Relaxed crystal structures

YScAu2Ge2 (P3m1), relaxed in r2SCAN:
{"group": "P3m1", "cell": {"a": 4.374, "c": 7.159}, "sites": [["Sc", "1a", 0, 0, 0], ["Y", "1a", 0, 0, 0.4989], ["Au", "1b", "1/3", "2/3", 0.1886], ["Ge", "1c", "2/3", "1/3", 0.2848], ["Au", "1c", "2/3", "1/3", 0.7245], ["Ge", "1b", "1/3", "2/3", 0.8036]]}

YScAu2Si2 (P-6m2), relaxed in r2SCAN:
{"group": "P-6m2", "cell": {"a": 4.284, "c": 7.122}, "sites": [["Sc", "1a", 0, 0, 0], ["Y", "1b", 0, 0, 0.5], ["Au", "2h", "1/3", "2/3", 0.268], ["Si", "2i", "2/3", "1/3", 0.1947]]}

YScAu2Si2 (P-6m2), relaxed in r2SCAN:
{"group": "P-6m2", "cell": {"a": 4.251, "c": 7.245}, "sites": [["Sc", "1a", 0, 0, 0], ["Y", "1b", 0, 0, 0.5], ["Au", "2h", "1/3", "2/3", 0.2068], ["Si", "2i", "2/3", "1/3", 0.263]]}

LuScAu2Ge2 (P3m1), relaxed in r2SCAN:
{"group": "P3m1", "cell": {"a": 4.358, "c": 7.038}, "sites": [["Sc", "1a", 0, 0, 0], ["Lu", "1a", 0, 0, 0.5], ["Au", "1b", "1/3", "2/3", 0.1915], ["Ge", "1c", "2/3", "1/3", 0.2908], ["Au", "1c", "2/3", "1/3", 0.7056], ["Ge", "1b", "1/3", "2/3", 0.802]]}
